Relaxed structures: F-43m AlAs(110) on F-43m InP(110)

1 cell of AlAs(110) on 1 of InP(110), with [1-10] along [1-10]; the film is strained by +3.9% and +3.9% in the plane and −1.9% along its normal. The learned potential PET-MAD placed the film on the substrate, for up to three pairs of terminations. DFT then relaxed up to 6 Å on each side of the interface, with the rest of the substrate held and the rest of the film rigid, and the same atoms of each slab alone.

The interface (9 Al, 9 As, 11 In and 11 P atoms), relaxed in r2SCAN+rVV10:
40
Lattice="4.162 0 0 0 5.886 0 0 0 53.76" pbc="T T F"
P 2.079 4.235 7.451
In 4.16 5.468 8.112
In 2.084 2.93 9.672
P 0.002 1.466 9.772
P 2.082 4.383 11.806
In 0.002 5.865 11.865
P 0 1.472 13.912
In 2.081 2.943 13.912
In 0 0 15.993
P 2.081 4.415 15.993
P 0 1.472 18.074
In 2.081 2.943 18.074
In 0 0 20.155
P 2.081 4.415 20.155
P 0 1.472 22.236
In 2.081 2.943 22.236
P 2.075 4.408 24.323
In 4.156 5.878 24.306
P 4.151 1.464 26.38
In 2.07 2.938 26.409
In 4.146 0.013 28.47
P 2.065 4.403 28.508
As 4.143 1.679 30.52
Al 2.062 3.074 30.465
Al 4.141 0.146 32.448
As 2.059 4.607 32.42
As 4.138 1.664 34.402
Al 2.057 3.095 34.39
Al 4.136 0.153 36.36
As 2.057 4.605 36.36
As 4.138 1.662 38.326
Al 2.056 3.096 38.326
Al 4.136 0.153 40.292
As 2.057 4.605 40.292
Al 2.059 3.084 42.244
As 4.141 1.637 42.266
As 2.063 4.619 44.22
Al 4.145 0.16 44.296
Al 2.06 2.671 45.685
As 4.144 1.534 46.336

The strained slab of F-43m AlAs(110) alone (9 Al and 9 As atoms), relaxed in r2SCAN+rVV10:
18
Lattice="4.162 0 0 0 5.886 0 0 0 30.24" pbc="T T F"
As 4.126 1.532 7.11
Al 2.046 2.675 7.753
Al 4.133 0.161 9.151
As 2.051 4.618 9.223
As 4.133 1.636 11.18
Al 2.054 3.084 11.202
Al 4.13 0.15 13.154
As 2.05 4.602 13.154
As 4.131 1.659 15.12
Al 2.049 3.093 15.12
Al 4.13 0.15 17.086
As 2.05 4.602 17.086
Al 2.052 3.081 19.038
As 4.134 1.635 19.061
As 2.056 4.617 21.014
Al 4.138 0.157 21.09
Al 2.054 2.669 22.479
As 4.137 1.531 23.13
